Relaxed structures: Fm-3m K2SnCl6(100) on P3221 SiO2(01-11)

2 cells of K2SnCl6(100) on 3 of SiO2(01-11), with [010] along [10-1-1]; the film is strained by +4.6% and −2.1% in the plane and −1.1% along its normal. The learned potential PET-MAD placed the film on the substrate, for up to three pairs of terminations. DFT then relaxed up to 6 Å on each side of the interface, with the rest of the substrate held and the rest of the film rigid, and the same atoms of each slab alone.

The interface (48 Cl, 16 K, 108 O, 54 Si and 8 Sn atoms), relaxed in r2SCAN+rVV10:
234
Lattice="7.311 6.8404 0 -7.311 6.8404 0 0 0 53.76" pbc="T T F"
O -1.329 5.478 6.857
O 3.545 5.478 6.857
O 1.108 12.318 6.857
O -3.066 3.472 7.656
O 1.808 3.472 7.656
O -0.629 10.313 7.656
Si -2.143 4.816 7.972
Si 2.731 4.816 7.972
Si 0.294 11.656 7.972
O -0.113 1.616 8.122
O -2.55 8.456 8.122
O 2.324 8.456 8.122
Si 1.31 2.265 8.542
Si -1.127 9.106 8.542
Si 3.747 9.106 8.542
O -5.008 7.83 8.67
O -0.134 7.83 8.67
O 4.74 7.83 8.67
O -3.228 5.864 8.761
O 1.646 5.864 8.761
Si -3.504 7.403 8.827
Si 1.37 7.403 8.827
Si 6.244 7.403 8.827
O -0.791 12.705 8.761
O -1.294 4.306 9.329
O 3.58 4.306 9.329
O 1.143 11.146 9.329
O 1.1 2.708 10.102
O -1.337 9.549 10.102
O 3.537 9.549 10.102
O -0.722 0.84 10.773
O -3.159 7.68 10.773
O 1.715 7.68 10.773
Si -1.28 4.703 10.861
Si 3.594 4.703 10.861
Si 1.157 11.543 10.861
O -5.162 5.973 11.144
O -0.288 5.973 11.144
O 4.586 5.973 11.144
Si 0.173 2.236 11.295
Si -2.264 9.077 11.295
Si 2.61 9.077 11.295
O -2.695 5.136 11.496
O 2.179 5.136 11.496
O -0.258 11.976 11.496
O -0.857 3.386 11.723
Si -3.714 6.329 11.715
Si 1.16 6.329 11.715
Si 6.034 6.329 11.715
O -3.294 10.226 11.723
O 1.58 10.226 11.723
O 1.107 1.922 12.55
O -1.33 8.762 12.55
O 3.544 8.762 12.55
O -3.767 6.646 13.291
O 1.107 6.646 13.291
O 5.981 6.646 13.291
Si 1.132 2.183 14.146
Si -1.305 9.024 14.146
Si 3.569 9.024 14.146
O -0.762 5.115 14.294
O 4.112 5.115 14.294
O 1.675 11.955 14.294
O -2.782 3.445 14.466
O 2.092 3.444 14.466
O -0.345 10.285 14.466
Si -4.701 6.402 14.581
Si 0.173 6.402 14.581
Si 5.047 6.402 14.581
O -0.345 2.519 14.696
O -2.782 9.36 14.696
O 2.092 9.36 14.696
O -5.636 7.689 14.868
O -0.762 7.689 14.868
O 4.112 7.689 14.868
Si -1.305 3.78 15.017
Si 3.569 3.78 15.017
Si 1.132 10.621 15.017
O -3.767 6.158 15.872
O 1.107 6.158 15.872
O 5.981 6.158 15.872
O -1.33 4.042 16.612
O 3.544 4.042 16.612
O 1.107 10.882 16.612
Si -3.742 6.419 17.467
Si 1.132 6.419 17.467
Si 6.006 6.419 17.467
O 1.675 2.51 17.616
O -0.762 9.351 17.616
O 4.112 9.351 17.616
O -0.345 0.84 17.788
O -2.782 7.68 17.788
O 2.092 7.68 17.788
Si -2.264 3.797 17.903
Si 2.61 3.797 17.903
Si 0.173 10.638 17.903
O -5.219 6.755 18.018
O -0.345 6.755 18.018
O 4.529 6.755 18.018
O -3.199 5.085 18.19
O 1.675 5.085 18.19
O -0.762 11.925 18.19
Si 1.132 1.176 18.338
Si -1.305 8.016 18.338
Si 3.569 8.016 18.338
O -1.33 3.553 19.193
O 3.544 3.553 19.193
O 1.107 10.393 19.193
O 1.107 1.437 19.934
O -1.33 8.277 19.934
O 3.544 8.277 19.934
O 1.56 6.799 20.705
Si -1.321 3.873 20.776
Si 3.593 3.865 20.794
O -3.216 6.732 20.832
Si 1.151 10.67 20.793
O -0.35 5.098 21.014
O 4.622 5.109 21.034
O -5.204 5.098 21.059
O 2.078 4.245 21.218
Si -2.297 8.02 21.189
Si 2.527 8.004 21.151
Si 0.354 1.215 21.341
O -2.786 4.146 21.349
O 6.657 6.808 21.289
O -0.307 11.015 21.37
O -3.22 9.317 21.453
O 1.704 9.339 21.508
Si 1.116 5.503 21.568
Si -3.747 5.449 21.657
O -0.731 2.554 21.76
Si -1.282 12.222 21.79
O 3.38 7.554 22.436
O -1.351 7.71 22.435
O -5.846 8.043 22.495
O 1.069 5.885 23.11
O -3.747 5.769 23.212
O 3.625 4.191 23.428
O -1.44 12.305 23.406
Si -1.134 2.769 23.649
O -0.758 4.266 23.876
O 4.657 9.22 23.871
Si -1.24 8.042 24.017
Si 3.567 8.015 23.971
Si -5.969 8.082 24.146
O 1.696 11.043 24.076
O -0.205 9.273 24.166
O -0.233 1.632 24.307
Si 4.55 5.229 24.334
Si 0.259 5.472 24.505
O -2.695 8.582 24.485
Si -4.575 5.393 24.594
Si -3.63 9.884 24.631
O 2.253 8.528 24.711
O 2.205 2.432 24.808
O -5.63 6.681 24.789
O -0.762 6.732 24.788
O 4.052 6.697 24.779
Si 1.174 9.74 24.846
O -2.849 11.004 25.603
O 1.198 5.079 25.66
O -3.762 5.087 25.861
Cl 0.839 10.031 26.822
Cl 6.3 6.511 27.249
K 2.685 6.174 27.344
K -5.042 6.195 27.724
Cl -2.222 8.025 28.213
Cl 0.047 4.569 29.222
Cl 0.945 7.81 29.552
Cl 4.501 8.37 29.587
Sn -1.125 6.551 29.667
Sn 6.128 6.568 29.657
Cl 0.715 1.287 29.805
Cl 4.301 4.92 29.751
Cl 0.417 11.577 29.937
Cl -3.165 5.239 29.999
Cl -1.228 7.026 31.998
K -1.328 3.105 32.084
K 2.672 6.67 32.113
Cl 6.008 6.683 32.136
Cl 2.426 3.214 32.152
K -5.108 6.6 32.25
Cl 2.425 9.996 32.167
K -1.252 10.253 32.335
Cl 0.628 1.544 34.602
Sn 2.411 3.216 34.597
Cl -3.12 4.889 34.593
Cl 0.689 4.947 34.594
Cl 4.191 4.889 34.593
Cl -3.177 8.325 34.6
Cl 4.134 8.325 34.6
Cl 0.628 8.384 34.602
Sn 2.411 10.056 34.597
Cl 0.689 11.788 34.594
K -1.245 3.216 37.019
Cl 2.412 3.219 37.029
Cl -1.245 6.632 37.05
Cl 6.066 6.632 37.05
K -1.245 10.056 37.019
Cl 2.412 10.06 37.029
K -4.901 6.637 37.06
K 2.41 6.637 37.06
Cl 0.536 1.469 39.477
Cl 0.479 4.905 39.484
Cl -3.028 4.964 39.486
Cl 4.283 4.964 39.486
Sn -1.245 6.636 39.481
Sn 6.066 6.636 39.481
Cl 0.536 8.31 39.477
Cl -2.967 8.368 39.479
Cl 4.344 8.368 39.479
Cl 0.479 11.746 39.484
K -1.246 3.216 41.899
K -4.9 6.634 41.928
Cl -1.246 6.64 41.918
K 2.411 6.634 41.928
Cl 6.065 6.64 41.918
K -1.246 10.056 41.899
Cl 2.416 3.206 41.997
Cl 2.416 10.047 41.997
Cl 0.643 1.521 44.393
Sn 2.412 3.21 44.444
Cl -3.137 4.908 44.377
Cl 0.66 4.918 44.377
Cl 4.174 4.908 44.377
Cl -3.14 8.35 44.399
Cl 0.643 8.361 44.393
Cl 4.171 8.35 44.399
Sn 2.412 10.05 44.444
Cl 0.66 11.758 44.377
K -1.242 3.238 46.195
K -1.242 10.079 46.195
Cl 2.408 3.225 46.882
Cl 2.408 10.065 46.882

The strained slab of Fm-3m K2SnCl6(100) alone (48 Cl, 16 K and 8 Sn atoms), relaxed in r2SCAN+rVV10:
72
Lattice="7.311 6.8404 0 -7.311 6.8404 0 0 0 33.6" pbc="T T F"
Cl -1.168 6.639 6.958
Cl 6.195 6.637 6.956
K 2.331 6.657 7.633
K -4.969 6.655 7.655
Cl -3.025 4.945 9.41
Cl 4.279 4.942 9.363
Sn -1.255 6.632 9.397
Sn 6.053 6.625 9.391
Cl -3.001 8.345 9.408
Cl 4.308 8.336 9.379
Cl 0.508 1.48 9.539
Cl 0.501 4.929 9.493
Cl 0.511 8.327 9.502
Cl 0.498 11.766 9.514
Cl -1.301 6.631 11.845
Cl 5.957 6.621 11.837
K -1.279 3.201 11.902
Cl 2.432 3.216 11.922
K -4.919 6.628 11.941
K 2.396 6.623 11.935
K -1.27 10.037 11.909
Cl 2.429 10.046 11.924
Cl 0.63 1.542 14.363
Sn 2.413 3.214 14.359
Cl -3.118 4.888 14.355
Cl 0.691 4.945 14.356
Cl 4.193 4.888 14.355
Cl -3.175 8.323 14.361
Cl 4.136 8.323 14.361
Cl 0.63 8.383 14.363
Sn 2.413 10.054 14.359
Cl 0.691 11.786 14.356
K -1.243 3.214 16.781
Cl 2.414 3.217 16.791
K -4.899 6.635 16.822
Cl -1.243 6.63 16.812
K 2.412 6.635 16.822
Cl 6.068 6.63 16.812
K -1.243 10.054 16.781
Cl 2.414 10.058 16.791
Cl 0.538 1.467 19.239
Cl 0.481 4.903 19.246
Cl -3.026 4.962 19.248
Cl 4.286 4.962 19.248
Sn -1.243 6.634 19.243
Sn 6.068 6.634 19.243
Cl 0.538 8.308 19.239
Cl -2.965 8.366 19.241
Cl 4.346 8.366 19.241
Cl 0.481 11.744 19.246
K -1.244 3.214 21.661
K -4.898 6.632 21.69
Cl -1.244 6.638 21.68
K 2.413 6.632 21.69
Cl 6.067 6.638 21.68
K -1.244 10.054 21.661
Cl 2.418 3.204 21.759
Cl 2.418 10.045 21.759
Cl -3.135 4.906 24.139
Cl 0.662 4.915 24.139
Cl 4.176 4.906 24.139
Cl 0.662 11.756 24.139
Cl 0.645 1.519 24.155
Sn 2.414 3.208 24.206
Cl -3.138 8.348 24.161
Cl 4.173 8.348 24.161
Cl 0.645 8.36 24.155
Sn 2.414 10.048 24.206
K -1.24 3.236 25.957
K -1.24 10.077 25.957
Cl 2.41 3.223 26.644
Cl 2.41 10.063 26.644
